Relaxed surfaces of TaGeHf (I4/mmm)

Miller indices refer to the conventional cell with roughly a = 3.9 Å, c = 14.4 Å. A slab's termination, or an adsorbate's site, needn't be the most stable one. Unless it was free, the lattice is the bulk crystal's, which may come from another functional.

A (112) slab (10 Ge, 10 Hf and 10 Ta atoms), relaxed in r2SCAN:
30
Lattice="5.4535 0 0 0 7.8419 0 0 0 26.3939" pbc="T T F"
Ge 0 1.901 7.445
Hf 2.727 2.379 7.941
Ta 1.353 7.439 8.13
Ta 4.1 7.439 8.13
Ge 2.727 5.058 8.447
Hf 0 4.468 8.559
Ge 2.727 0.905 10.133
Hf 0 1.488 10.275
Ta 1.37 6.416 10.628
Ta 4.084 6.416 10.628
Hf 2.727 3.539 11.004
Ge 0 4.074 11.239
Ge 0 7.816 12.613
Hf 2.727 0.528 12.839
Ta 1.363 5.472 13.197
Ta 4.09 5.472 13.197
Hf 0 2.573 13.555
Ge 2.727 3.127 13.781
Ge 2.727 6.869 15.155
Hf 0 7.404 15.39
Ta 1.357 4.527 15.766
Ta 4.096 4.527 15.766
Hf 2.727 1.613 16.119
Ge 0 2.196 16.261
Hf 2.727 6.475 17.835
Ge 0 5.885 17.947
Ta 1.373 3.504 18.264
Ta 4.08 3.504 18.264
Hf 0 0.722 18.453
Ge 2.727 1.2 18.949

A (001) slab (4 Ge, 4 Hf and 4 Ta atoms), relaxed in r2SCAN:
12
Lattice="3.8562 0 0 0 3.8562 0 0 0 27.532" pbc="T T F"
Hf 0 0 7.774
Ge 1.928 1.928 8.032
Ta 1.928 0 10.104
Ta 0 1.928 10.104
Ge 1.928 1.928 12.115
Hf 0 0 12.647
Hf 1.928 1.928 14.885
Ge 0 0 15.417
Ta 1.928 0 17.428
Ta 0 1.928 17.428
Ge 0 0 19.5
Hf 1.928 1.928 19.758

A (100) slab (12 Ge, 12 Hf and 12 Ta atoms), relaxed in r2SCAN:
36
Lattice="3.8562 0 0 0 14.7051 0 0 0 24.6405" pbc="T T F"
Ta 1.928 0 7.406
Ge 0 1.997 7.389
Ge 0 12.708 7.389
Ta 1.928 7.353 7.508
Hf 0 4.842 7.676
Hf 0 9.863 7.676
Ta 0 0 9.312
Hf 1.928 2.613 9.373
Ta 0 7.353 9.439
Hf 1.928 12.092 9.373
Ge 1.928 5.374 9.509
Ge 1.928 9.331 9.509
Ta 1.928 0 11.277
Ge 0 1.996 11.278
Ge 0 12.709 11.278
Hf 0 4.769 11.42
Ta 1.928 7.353 11.435
Hf 0 9.936 11.42
Ta 0 0 13.206
Hf 1.928 2.583 13.22
Hf 1.928 12.122 13.22
Ge 1.928 5.357 13.363
Ta 0 7.353 13.364
Ge 1.928 9.348 13.363
Ge 0 1.978 15.132
Ge 0 12.727 15.132
Ta 1.928 0 15.201
Hf 0 4.739 15.268
Ta 1.928 7.353 15.329
Hf 0 9.966 15.268
Hf 1.928 2.51 16.965
Hf 1.928 12.195 16.965
Ta 0 0 17.132
Ta 0 7.353 17.235
Ge 1.928 5.355 17.251
Ge 1.928 9.35 17.251

A (1 1 10) slab (16 Ge, 16 Hf and 16 Ta atoms), relaxed in r2SCAN:
48
Lattice="5.4535 0 0 0 15.49 0 0 0 27.3245" pbc="T T F"
Hf 0 2.472 7.811
Ge 2.727 2.761 7.905
Hf 2.727 0.097 8.994
Ge 0 0.164 9.24
Ta 1.358 4.79 9.211
Ta 4.096 4.79 9.211
Ge 0 6.929 10.169
Hf 0 13.103 10.315
Ta 1.367 2.354 10.438
Ta 4.086 2.354 10.438
Ge 2.727 13.232 10.537
Hf 2.727 6.993 10.871
Hf 2.727 10.629 11.549
Ge 2.727 4.444 11.585
Ta 1.368 15.414 11.722
Ta 4.086 15.414 11.722
Ge 0 10.817 11.838
Hf 0 4.719 12.052
Hf 0 8.138 12.676
Ge 0 2.052 12.846
Ta 1.365 12.99 13.025
Ta 4.089 12.99 13.025
Ge 2.727 8.415 13.181
Hf 2.727 2.302 13.326
Hf 2.727 5.768 13.999
Ge 2.727 15.145 14.144
Ta 1.365 10.57 14.299
Ta 4.089 10.57 14.299
Ge 0 6.018 14.479
Hf 0 15.422 14.648
Hf 0 3.351 15.273
Ge 0 12.743 15.486
Ta 1.368 8.146 15.603
Ta 4.086 8.146 15.603
Ge 2.727 3.625 15.739
Hf 2.727 12.931 15.776
Hf 2.727 1.077 16.454
Ge 2.727 10.328 16.787
Ta 1.367 5.716 16.887
Ta 4.086 5.716 16.887
Hf 0 10.457 17.009
Ge 0 1.141 17.155
Ta 1.358 3.28 18.114
Ta 4.096 3.28 18.114
Ge 0 7.906 18.085
Hf 2.727 7.973 18.331
Ge 2.727 5.309 19.42
Hf 0 5.598 19.513

A (1 0 11) slab (18 Ge, 18 Hf and 18 Ta atoms), relaxed in r2SCAN with the first 25 atoms held:
54
Lattice="3.8562 0 0 -1.9281 22.4475 0 0 0 28.8793" pbc="T T F"
Ta 0 19.977 11.913
Ge 0 1.827 12.538
Hf 1.928 3.843 12.466
Ta 1.928 18.155 12.545
Hf 0 10.02 12.624
Ge 1.928 12.036 12.552
Ta 0 16.334 13.177
Hf 1.928 0.2 13.729
Ge 1.928 8.392 13.815
Ta 1.928 14.512 13.808
Ge 1.928 20.631 13.801
Hf 0 6.377 13.887
Ta 0 12.69 14.44
Hf 0 19.004 14.992
Ge 1.928 4.749 15.078
Ta 1.928 10.868 15.071
Ge 1.928 16.988 15.064
Hf 0 2.733 15.15
Ta 0 9.047 15.703
Ge 1.928 1.105 16.342
Ta 1.928 7.225 16.334
Ge 1.928 13.344 16.327
Hf 0 15.36 16.255
Hf 1.928 21.537 16.414
Ta 0 5.403 16.966
Ge 0 4.441 7.531
Hf 1.928 2.482 7.773
Ge 0 0.653 8.662
Ta 0 6.845 9.019
Hf 0 21.137 9.08
Ta 1.928 5.021 9.407
Ge 1.928 19.34 9.94
Ta 0 3.119 10.054
Hf 0 17.41 10.329
Ta 1.928 1.249 10.643
Hf 1.928 7.5 11.217
Ge 1.928 15.661 11.209
Ge 0 5.531 11.325
Ta 1.928 21.834 11.272
Hf 0 13.748 11.607
Hf 0 11.635 17.276
Ta 1.928 3.557 17.604
Hf 1.928 17.883 17.571
Ge 1.928 9.724 17.666
Ge 0 19.807 17.659
Ta 0 1.707 18.225
Hf 0 7.97 18.544
Ta 0 22.253 18.805
Ge 1.928 6.046 18.939
Ta 1.928 20.384 19.602
Hf 0 4.268 19.799
Ge 1.928 2.293 20.176
Hf 0 0.453 21.084
Ge 0 21.018 21.319

A (114) slab (10 Ge, 10 Hf and 10 Ta atoms), relaxed in r2SCAN:
30
Lattice="5.4535 0 0 2.7268 9.1543 0 0 0 24.6558" pbc="T T F"
Hf 5.454 4.01 7.697
Ge 2.727 4.401 7.698
Ta 4.1 6.779 8.012
Ta 6.807 6.779 8.012
Ge 5.454 9.136 7.96
Hf 5.454 0.356 8.561
Hf 2.727 2.205 9.63
Ge 5.454 2.661 10.026
Ta 4.091 5.111 10.141
Ta 6.816 5.111 10.141
Ge 2.727 7.498 10.286
Hf 5.454 7.986 10.614
Hf 5.454 0.603 11.876
Ge 2.727 1.066 12.208
Ta 1.363 3.469 12.328
Ta 4.09 3.469 12.328
Ge 5.454 5.872 12.448
Hf 2.727 6.334 12.78
Hf 5.454 8.106 14.041
Ge 2.727 8.594 14.37
Ta 1.364 1.827 14.515
Ta 4.09 1.827 14.515
Ge 2.727 4.277 14.63
Hf 5.454 4.732 15.025
Hf 2.727 6.581 16.095
Ta 1.373 0.158 16.644
Ta 4.08 0.158 16.644
Ge 5.454 6.956 16.696
Ge 5.454 2.537 16.958
Hf 2.727 2.927 16.959

A (116) slab (12 Ge, 12 Hf and 12 Ta atoms), relaxed in r2SCAN:
36
Lattice="5.4535 0 0 0 10.9989 0 0 0 26.1432" pbc="T T F"
Hf 0 3.418 7.756
Ge 2.727 3.714 7.804
Ta 1.354 6.006 8.586
Ta 4.1 6.006 8.586
Ge 0 8.325 9.001
Hf 2.727 1.322 9.452
Ge 0 1.544 9.696
Hf 2.727 8.559 9.674
Ta 1.368 3.937 10.352
Ta 4.085 3.937 10.352
Ge 2.727 6.244 10.967
Hf 0 10.113 11.136
Hf 0 6.637 11.357
Ge 2.727 10.519 11.555
Ta 1.371 1.881 12.157
Ta 4.083 1.881 12.157
Ge 0 4.22 12.748
Hf 2.727 8.125 12.967
Hf 2.727 4.592 13.176
Ge 0 8.497 13.395
Ta 1.371 10.836 13.986
Ta 4.083 10.836 13.986
Ge 2.727 2.198 14.588
Hf 0 6.08 14.786
Hf 0 2.604 15.007
Ge 2.727 6.473 15.176
Ta 1.368 8.78 15.791
Ta 4.085 8.78 15.791
Ge 0 0.175 16.447
Hf 2.727 4.158 16.469
Hf 2.727 0.396 16.692
Ge 0 4.392 17.142
Ta 1.354 6.712 17.558
Ta 4.1 6.712 17.558
Ge 2.727 9.003 18.339
Hf 0 9.299 18.388

A (118) slab (14 Ge, 14 Hf and 14 Ta atoms), relaxed in r2SCAN:
42
Lattice="5.4535 0 0 2.7268 13.1538 0 0 0 26.9156" pbc="T T F"
Hf 5.454 2.883 7.795
Ge 2.727 3.18 7.863
Ta 1.357 5.331 8.959
Ta 4.097 5.331 8.959
Hf 2.727 0.632 9.202
Ge 5.454 0.73 9.451
Ge 5.454 7.561 9.695
Ta 1.368 3.031 10.423
Ta 4.085 3.031 10.423
Hf 2.727 7.699 10.395
Hf 2.727 11.4 10.723
Ge 5.454 11.63 10.968
Ge 2.727 5.228 11.352
Hf 5.454 5.55 11.79
Ta 1.366 0.74 11.94
Ta 4.087 0.74 11.94
Hf 5.454 9.022 12.057
Ge 2.727 9.352 12.549
Ge 5.454 2.972 12.847
Hf 2.727 3.273 13.304
Ta 4.09 11.611 13.458
Ta 6.817 11.611 13.458
Hf 2.727 6.796 13.611
Ge 5.454 7.097 14.069
Ge 2.727 0.716 14.367
Hf 5.454 1.047 14.858
Ta 4.087 9.328 14.976
Ta 6.82 9.328 14.976
Hf 5.454 4.518 15.125
Ge 2.727 4.841 15.563
Ge 2.727 11.592 15.948
Hf 5.454 11.822 16.193
Hf 2.727 2.37 16.521
Ta 4.085 7.038 16.493
Ta 6.822 7.038 16.493
Ge 5.454 2.507 17.22
Ge 5.454 9.339 17.464
Hf 2.727 9.436 17.714
Ta 1.357 4.737 17.957
Ta 4.097 4.737 17.957
Ge 2.727 6.888 19.053
Hf 5.454 7.185 19.12

A (109) slab (14 Ge, 14 Hf and 14 Ta atoms), relaxed in r2SCAN with the first 19 atoms held:
42
Lattice="3.8562 0 0 -1.9281 18.8464 0 0 0 27.705" pbc="T T F"
Ta 0 0.411 11.596
Ge 1.928 13.152 12.013
Hf 0 11.146 12.22
Ta 0 17.482 12.348
Hf 1.928 4.972 12.476
Ge 0 2.966 12.683
Ta 1.928 15.707 13.1
Ge 1.928 9.601 13.518
Hf 0 7.595 13.725
Ta 0 13.931 13.853
Hf 1.928 1.421 13.98
Ge 1.928 18.261 14.187
Ta 1.928 12.156 14.605
Ge 1.928 6.051 15.022
Hf 0 4.044 15.229
Ta 0 10.381 15.357
Hf 0 16.717 15.485
Ge 1.928 14.711 15.692
Ta 1.928 8.605 16.109
Ge 0 5.222 7.521
Hf 1.928 3.286 7.893
Ta 0 7.728 8.837
Ge 0 1.515 8.901
Ta 1.928 5.934 9.346
Hf 0 18.423 9.437
Ta 0 4.07 10.128
Ge 1.928 16.693 10.415
Ta 1.928 2.235 10.836
Hf 1.928 8.53 10.989
Hf 0 14.803 10.951
Ge 0 6.572 11.223
Hf 0 0.485 16.623
Ge 1.928 2.407 16.596
Hf 0 13.061 16.752
Ta 0 6.8 16.851
Ge 1.928 11.173 17.287
Ta 1.928 4.937 17.565
Hf 0 9.455 18.265
Ta 0 3.129 18.483
Ge 1.928 7.51 18.759
Hf 0 5.741 19.795
Ge 1.928 3.88 20.157

A (1 0 13) slab (20 Ge, 20 Hf and 20 Ta atoms), relaxed in r2SCAN with the first 29 atoms held:
60
Lattice="3.8562 0 0 -1.9281 26.1215 0 0 0 28.6535" pbc="T T F"
Hf 1.928 12.661 11.842
Ge 0 14.678 11.867
Ta 0 20.79 12.156
Ge 1.928 0.782 12.444
Hf 0 2.798 12.47
Ta 1.928 18.94 12.699
Hf 1.928 8.961 12.927
Ge 0 10.977 12.953
Ta 0 17.09 13.241
Ge 0 23.203 13.53
Hf 1.928 25.22 13.555
Ta 1.928 15.24 13.784
Hf 1.928 5.26 14.013
Ge 0 7.277 14.038
Ta 0 13.39 14.327
Ge 0 19.503 14.615
Hf 1.928 21.519 14.641
Ta 1.928 11.54 14.869
Hf 1.928 1.56 15.098
Ge 0 3.577 15.124
Ta 0 9.69 15.412
Ge 0 15.802 15.701
Hf 1.928 17.819 15.726
Ta 1.928 7.839 15.955
Hf 0 23.981 16.183
Ge 1.928 25.998 16.209
Ta 0 5.989 16.498
Ge 0 12.102 16.786
Hf 1.928 14.119 16.812
Ge 1.928 3.643 7.571
Hf 0 1.673 7.715
Ge 0 25.925 8.51
Hf 1.928 23.944 8.832
Ta 1.928 5.967 9.171
Ta 0 4.127 9.472
Ge 0 22.11 9.611
Hf 1.928 20.165 9.91
Ta 1.928 2.195 10.024
Ta 0 0.302 10.52
Ge 0 18.375 10.696
Hf 1.928 16.456 11.014
Ta 0 24.542 11.058
Ge 1.928 4.541 11.412
Hf 0 6.511 11.401
Ta 1.928 22.671 11.603
Ta 1.928 4.12 17.042
Hf 0 20.279 17.161
Ge 1.928 22.193 17.344
Ta 0 2.255 17.591
Hf 1.928 10.328 17.639
Ge 0 8.41 17.954
Ta 1.928 0.382 18.121
Ta 1.928 24.578 18.608
Hf 1.928 6.618 18.739
Ge 0 4.679 19.039
Ta 0 22.672 19.312
Hf 1.928 2.863 19.818
Ge 0 0.872 20.1
Hf 0 25.113 20.915
Ge 1.928 23.221 21.058

A (312) slab (18 Ge, 18 Hf and 18 Ta atoms), relaxed in r2SCAN:
54
Lattice="7.8419 0 0 -3.7926 11.5897 0 0 0 25.1734" pbc="T T F"
Ge 1.756 0.687 7.528
Ta -1.255 3.965 7.919
Hf 0.59 6.521 7.856
Ge 3.165 7.556 7.936
Ta -3.212 9.857 7.944
Hf 4.325 1.436 8.219
Ge -0.865 8.689 8.635
Ta 5.525 6.39 8.736
Hf 1.417 3.045 8.922
Ta 7.346 0.549 8.973
Ge 4.049 3.984 9.057
Hf 1.72 9.493 9.278
Ge -0.049 5.131 9.986
Hf -1.348 11.079 10.057
Ta 6.382 2.751 10.209
Ta 4.587 8.477 10.185
Hf 2.572 6.012 10.291
Ge 5.047 0.312 10.507
Ge 0.913 1.564 11.151
Hf -0.397 7.583 11.196
Ta 5.425 5.088 11.254
Ta 3.61 10.738 11.434
Hf 3.52 2.462 11.535
Ge 2.205 8.401 11.717
Hf 0.515 4.034 12.394
Ge -1.895 9.613 12.354
Ta 6.42 1.459 12.587
Ta 4.523 7.254 12.587
Ge 3.1 4.895 12.82
Hf 0.69 10.474 12.779
Ge -1 6.108 13.457
Hf 1.477 0.457 13.639
Ta 5.437 3.77 13.74
Ta 3.622 9.42 13.92
Ge 4.084 1.355 14.023
Hf 1.602 6.925 13.977
Ge -0.049 2.606 14.667
Hf -1.367 8.496 14.882
Ta 6.457 0.167 14.964
Ta 4.46 6.031 14.988
Hf 2.553 3.429 15.116
Ge 1.254 9.377 15.187
Hf -0.515 5.015 15.896
Ge -2.844 10.524 16.116
Ta 5.493 2.37 16.201
Hf -0.213 11.463 16.251
Ta 3.522 8.118 16.437
Ge 2.07 5.819 16.538
Hf 0.672 1.483 16.955
Ta 4.417 4.651 17.229
Ge -1.96 6.952 17.237
Hf 0.615 7.987 17.317
Ta 2.46 10.544 17.254
Ge 3.241 2.231 17.646

A (107) slab (12 Ge, 12 Hf and 12 Ta atoms), relaxed in r2SCAN with the first 15 atoms held:
36
Lattice="3.8562 0 0 -1.9281 15.3695 0 0 0 27.732" pbc="T T F"
Hf 0 12.699 11.592
Ta 0 1.955 12.021
Hf 1.928 6.58 12.451
Ta 1.928 0.262 12.944
Ge 0 4.604 12.853
Ge 1.928 11.29 13.034
Hf 0 9.313 13.437
Ta 1.928 13.938 13.866
Hf 1.928 3.194 14.295
Ge 0 1.218 14.698
Ta 0 12.245 14.788
Ge 1.928 7.903 14.879
Hf 0 5.927 15.281
Ta 1.928 10.552 15.711
Hf 0 15.177 16.14
Ge 0 6.343 7.494
Hf 1.928 4.448 8.054
Ta 0 8.959 8.558
Ge 0 2.78 9.23
Ta 1.928 7.225 9.246
Hf 1.928 0.899 9.955
Ta 0 5.449 10.201
Hf 1.928 9.97 10.625
Ge 0 8.047 11.049
Ta 1.928 3.693 11.082
Ge 1.928 14.642 11.104
Ta 0 8.827 16.629
Ge 1.928 13.232 16.634
Ge 1.928 4.431 16.803
Hf 0 2.52 17.014
Ta 1.928 7.046 17.52
Hf 0 11.619 17.777
Ge 1.928 9.726 18.454
Ta 0 5.34 18.607
Hf 0 8.066 19.662
Ge 1.928 6.252 20.203

A (105) slab (10 Ge, 10 Hf and 10 Ta atoms), relaxed in r2SCAN with the first 11 atoms held:
30
Lattice="3.8562 0 0 -1.9281 12.1243 0 0 0 27.5307" pbc="T T F"
Ge 0 1.574 12.177
Hf 1.928 8.955 12.317
Ta 0 4.318 12.596
Hf 0 11.806 12.875
Ge 0 7.063 13.015
Ta 1.928 2.785 13.765
Ge 1.928 10.632 14.516
Hf 1.928 5.889 14.655
Ta 0 1.252 14.935
Hf 0 8.74 15.214
Ge 0 3.996 15.354
Ge 0 7.906 7.476
Ta 0 10.66 8.114
Hf 1.928 6.114 8.31
Ta 1.928 9.06 9.065
Ge 0 4.631 9.734
Hf 1.928 12.006 10.007
Ta 0 7.453 10.287
Hf 1.928 2.702 10.555
Ge 0 10.165 10.712
Ta 1.928 5.843 11.409
Ta 0 11.86 16.096
Ge 1.928 7.53 16.943
Hf 1.928 2.878 16.961
Ta 1.928 10.233 17.238
Hf 0 5.665 17.419
Ge 0 0.936 17.76
Ta 0 8.707 18.582
Hf 0 11.585 19.2
Ge 1.928 9.87 20.004

A (2 1 11) slab (20 Ge, 20 Hf and 20 Ta atoms), relaxed in r2SCAN with the first 25 atoms held:
60
Lattice="8.6228 0 0 2.5868 12.0011 0 0 0 26.6099" pbc="T T F"
Ta 8.623 5.718 11.192
Hf 5.174 2.087 11.654
Ge 7.76 3.131 11.714
Ta 2.587 6.399 11.72
Ge 6.036 9.668 11.726
Hf 8.623 10.712 11.786
Ta 5.174 7.081 12.248
Hf 1.725 3.45 12.71
Hf 2.587 0.074 12.843
Ge 4.311 4.494 12.771
Ta 7.76 7.762 12.777
Ge 2.587 11.031 12.783
Ta 10.347 8.444 13.305
Ge 5.174 0.393 13.839
Hf 6.898 4.813 13.767
Ge 9.485 5.857 13.827
Ta 4.311 9.125 13.833
Hf 7.76 1.437 13.9
Ta 6.898 9.807 14.362
Hf 3.449 6.176 14.823
Ge 1.725 1.756 14.896
Ge 6.036 7.22 14.884
Ta 9.485 10.488 14.89
Hf 4.311 2.8 14.956
Ta 3.449 11.17 15.418
Ge 2.538 4.12 7.468
Hf 5.037 4.997 7.816
Ge 7.706 5.456 8.47
Ta 4.028 2.214 8.555
Hf 1.704 6.358 8.754
Ta 6.676 2.949 9.159
Ge 5.928 0.39 9.498
Ta 0.846 3.568 9.511
Ge 4.293 6.959 9.568
Hf 5.977 11.445 9.729
Hf 6.914 7.881 9.797
Ta 3.431 4.265 10.172
Hf 8.51 0.762 10.621
Ge 9.5 8.321 10.587
Ge 2.496 1.75 10.672
Ta 6.029 5.052 10.707
Hf 3.48 9.364 10.788
Hf 8.582 7.498 15.831
Ge 6.939 3.103 15.869
Ta 6.049 11.875 15.947
Hf 0.896 4.144 16.016
Ge 2.565 8.563 16.028
Ta 6.069 0.589 16.437
Hf 5.158 9.03 16.8
Hf 6.111 5.396 16.892
Ta 8.662 1.294 17.056
Ge 3.462 4.543 17.081
Ge 7.779 9.917 17.06
Ta 2.7 1.983 17.499
Hf 10.377 10.497 17.858
Ta 5.307 2.715 18.005
Ge 4.361 11.42 18.171
Ta 7.819 3.427 18.376
Hf 7.03 11.876 18.783
Ge 6.951 0.836 19.148

A (103) slab (20 Ge, 20 Hf and 20 Ta atoms), relaxed in r2SCAN:
60
Lattice="3.8562 0 0 0 18.7102 0 0 0 30.1537" pbc="T T F"
Ta 0 1.332 7.703
Ge 1.928 7.664 7.817
Ge 0 17.21 7.757
Ta 0 9.202 8.831
Ta 1.928 0.021 9.003
Hf 0 6.055 8.957
Hf 1.928 15.514 8.957
Hf 1.928 3.14 9.188
Hf 0 12.631 9.225
Ge 1.928 10.867 10.026
Ge 0 1.549 10.337
Ta 1.928 8.165 10.5
Ta 0 17.53 10.554
Ge 1.928 5.398 10.824
Ge 0 14.774 10.819
Hf 1.928 13.047 11.894
Hf 0 3.755 11.992
Hf 0 10.216 12.045
Ta 0 6.965 12.062
Ta 1.928 16.306 12.06
Hf 1.928 0.825 12.206
Ge 1.928 8.566 13.253
Ge 0 17.872 13.3
Ta 1.928 5.787 13.586
Ta 0 15.107 13.559
Ge 0 12.346 13.812
Ge 1.928 3.031 13.865
Hf 0 1.362 14.981
Hf 1.928 10.705 14.994
Ta 0 4.608 15.096
Ta 1.928 13.92 15.057
Hf 0 7.823 15.16
Hf 1.928 17.166 15.173
Ge 1.928 6.182 16.341
Ge 0 15.497 16.288
Ta 1.928 3.421 16.595
Ta 0 12.741 16.568
Ge 1.928 0.656 16.853
Ge 0 9.962 16.9
Hf 0 17.703 17.948
Ta 0 2.222 18.094
Hf 1.928 8.312 18.109
Ta 1.928 11.563 18.092
Hf 1.928 14.773 18.162
Hf 0 5.481 18.26
Ge 1.928 3.754 19.335
Ge 0 13.13 19.329
Ta 1.928 0.998 19.6
Ta 0 10.364 19.653
Ge 1.928 16.979 19.817
Ge 0 7.661 20.128
Hf 1.928 5.897 20.929
Hf 0 15.388 20.966
Hf 0 3.014 21.196
Hf 1.928 12.473 21.197
Ta 0 18.507 21.151
Ta 1.928 9.327 21.323
Ge 0 10.864 22.337
Ge 1.928 1.318 22.397
Ta 1.928 17.196 22.45

A (106) slab (20 Ge, 20 Hf and 20 Ta atoms), relaxed in r2SCAN with the first 26 atoms held:
60
Lattice="3.8562 0 0 0 27.4148 0 0 0 27.6797" pbc="T T F"
Ge 0 0.307 11.637
Ge 1.928 21.039 11.906
Hf 1.928 25.777 12.171
Ta 0 3.006 12.289
Ta 0 16.713 12.289
Hf 1.928 7.65 12.406
Ge 1.928 12.387 12.671
Ge 0 5.705 12.94
Hf 0 10.442 13.206
Ta 1.928 1.379 13.323
Ta 1.928 15.086 13.323
Hf 0 19.73 13.44
Ge 0 24.467 13.705
Ge 1.928 17.785 13.974
Hf 1.928 22.523 14.24
Ta 0 13.459 14.357
Ta 0 27.166 14.357
Hf 1.928 4.395 14.474
Ge 1.928 9.133 14.74
Ge 0 2.45 15.009
Hf 0 7.188 15.274
Ta 1.928 11.831 15.391
Ta 1.928 25.539 15.391
Hf 0 16.475 15.508
Ge 0 21.213 15.774
Ge 1.928 14.53 16.043
Ge 0 6.984 7.516
Hf 1.928 5.211 8.179
Ge 1.928 19.039 8.572
Ta 1.928 8.001 9.046
Hf 0 17.254 9.217
Ge 0 3.632 9.497
Ta 0 20.066 10.107
Ta 0 6.375 10.249
Hf 1.928 1.789 10.311
Hf 1.928 10.924 10.456
Ge 1.928 15.647 10.523
Ge 0 9.031 10.786
Hf 0 13.665 11.182
Ta 1.928 4.659 11.254
Ta 1.928 18.421 11.286
Hf 0 22.944 11.516
Hf 1.928 19.313 16.294
Ta 0 10.165 16.446
Ta 0 23.859 16.411
Hf 1.928 1.163 16.501
Ge 1.928 5.824 16.771
Ge 0 26.615 17.179
Hf 0 3.934 17.318
Ta 1.928 8.472 17.442
Hf 0 13.033 17.375
Ta 1.928 22.157 17.496
Ge 1.928 11.207 18.23
Ta 0 20.477 18.304
Ta 0 6.765 18.514
Hf 1.928 25.034 18.482
Ge 0 23.181 19.175
Ta 1.928 5.083 19.318
Hf 0 9.617 19.516
Ge 1.928 7.764 20.202

A (217) slab (32 Ge, 32 Hf and 32 Ta atoms), relaxed in r2SCAN:
96
Lattice="9.5517 0 0 -1.5568 17.1751 0 0 0 25.6634" pbc="T T F"
Ge 1.525 0.086 7.54
Ge 0.82 8.625 7.591
Ta 8.135 0.829 7.684
Hf 1.944 6.259 8.126
Hf 1.112 14.88 8.11
Ta 7.483 15.613 8.188
Ta 8.569 6.829 8.438
Ge 6.537 4.976 8.677
Ge 1.451 12.242 8.74
Ge 5.722 13.552 8.685
Hf 4.533 16.088 8.711
Ge 2.267 3.628 8.753
Ta 9.131 4.177 8.756
Hf 5.333 7.457 8.766
Ta -1.184 13.086 8.902
Hf 3.561 1.117 9.221
Hf 2.839 9.732 9.196
Ta -0.466 10.321 9.208
Ta 0.375 1.65 9.413
Hf 6.766 2.34 9.777
Hf 6.006 10.978 9.782
Ge 7.318 8.534 10.133
Ta -0.384 16.338 10.237
Ge 6.48 17.063 10.231
Ge 3.142 7.233 10.317
Ta 0.485 8.009 10.338
Ge 2.353 15.788 10.314
Hf 4.333 4.707 10.396
Hf 3.54 13.26 10.39
Ta 1.069 5.323 10.745
Ta 0.454 13.83 10.936
Hf 7.599 5.954 11.184
Hf 6.817 14.469 11.184
Ta 1.064 11.163 11.308
Ta 1.898 2.762 11.422
Ge 8.756 3.38 11.354
Ge 8.005 11.942 11.361
Ge 4.639 2.157 11.527
Ge 3.883 10.748 11.532
Hf 5.168 8.31 11.894
Hf 4.333 16.863 11.945
Ta 2.738 0.294 12.221
Ta 2.1 8.859 12.381
Hf 9.15 0.837 12.535
Hf 8.332 9.416 12.535
Ge 5.4 5.686 12.827
Ta 2.694 6.243 12.778
Ge 0.059 6.966 12.832
Ge 4.612 14.236 12.831
Ge -0.73 15.517 12.836
Ta 1.976 14.96 12.885
Hf 6.629 3.191 13.129
Hf 5.89 11.787 13.128
Ta 2.57 12.344 13.282
Ta 3.49 3.733 13.443
Hf 0.337 4.34 13.719
Hf -0.497 12.893 13.769
Ge 1.588 1.871 14.136
Ge 0.788 10.455 14.132
Ta 4.329 1.266 14.242
Ge 7.023 0.648 14.31
Ge 6.217 9.261 14.302
Ta 3.606 10.04 14.355
Hf 7.405 6.734 14.48
Hf 6.624 15.249 14.48
Ta 4.216 7.372 14.727
Ta 3.602 15.88 14.919
Ge 2.318 5.415 15.35
Hf 1.13 7.942 15.273
Ta 4.185 13.194 15.326
Ge 1.528 13.97 15.347
Hf 0.337 16.496 15.267
Ge 7.742 4.14 15.433
Ta 5.054 4.865 15.427
Ge 6.904 12.669 15.531
Hf 9.013 1.688 15.886
Hf 8.216 10.225 15.882
Ta 5.852 2.378 16.251
Hf 2.666 2.911 16.442
Ta 5.137 10.882 16.455
Hf 1.832 11.47 16.468
Ta 5.855 8.117 16.762
Ge 3.96 0.4 16.91
Ge 3.219 8.96 16.923
Hf -0.662 13.746 16.898
Ta 5.091 17.026 16.907
Hf 0.137 5.114 16.953
Ge 8.5 7.651 16.978
Ge 7.685 16.227 16.987
Ta 5.653 14.374 17.225
Ta 6.739 5.59 17.475
Hf 2.726 14.943 17.537
Hf 3.558 6.323 17.553
Ta 7.644 3.199 17.979
Ge 4.703 3.942 18.124
Ge 3.851 12.577 18.072

A (219) slab (18 Ge, 18 Hf and 18 Ta atoms), relaxed in r2SCAN with the first 23 atoms held:
54
Lattice="8.6228 0 0 -2.5868 10.6904 0 0 0 26.2028" pbc="T T F"
Ge 4.311 5.706 11.058
Hf 6.898 6.74 11.221
Ta 3.449 3.081 11.322
Hf 6.036 10.112 11.423
Ge 2.587 0.455 11.586
Ta 6.036 3.706 11.915
Ge 0.862 6.958 12.244
Hf 3.449 7.991 12.408
Ta 0 4.332 12.508
Hf 5.174 0.673 12.609
Ge 7.76 1.707 12.772
Ta 2.587 4.958 13.101
Ge 6.036 8.21 13.43
Hf 0 9.243 13.594
Ta 5.174 5.584 13.694
Hf 1.725 1.925 13.795
Ge 4.311 2.959 13.958
Ta -0.862 6.21 14.287
Ge 2.587 9.462 14.617
Hf 5.174 10.495 14.78
Ta 1.725 6.836 14.881
Hf 6.898 3.177 14.981
Ge 0.862 4.21 15.144
Ge 6.003 1.837 7.456
Hf -0.103 2.731 7.896
Ta 2.549 9.869 7.962
Ta 5.053 10.515 8.393
Ge 2.54 3.129 8.586
Ta 1.613 0.495 8.979
Hf 5.136 4.085 8.957
Ge -1.735 8.594 9.141
Hf 4.237 7.731 9.245
Ta 4.283 1.158 9.486
Ge -0.862 4.472 9.809
Hf 1.774 5.481 10.067
Ta 6.881 1.782 10.168
Hf 0.838 8.888 10.23
Ge 3.413 9.915 10.485
Ta 0.854 2.44 10.738
Ta 4.312 7.447 15.42
Ge 1.814 0.023 15.792
Hf 4.419 1.018 15.939
Ta -1.72 8.159 16.036
Hf 3.409 4.454 16.13
Ge 6.039 5.455 16.372
Ta 0.867 8.777 16.763
Hf 0.926 2.227 16.947
Ge 7.009 1.275 17.095
Hf 0.026 5.844 17.25
Ta 3.657 9.385 17.174
Ge 2.632 6.805 17.592
Ta -2.317 10.031 17.846
Hf 5.281 7.199 18.314
Ge -0.826 8.002 18.727
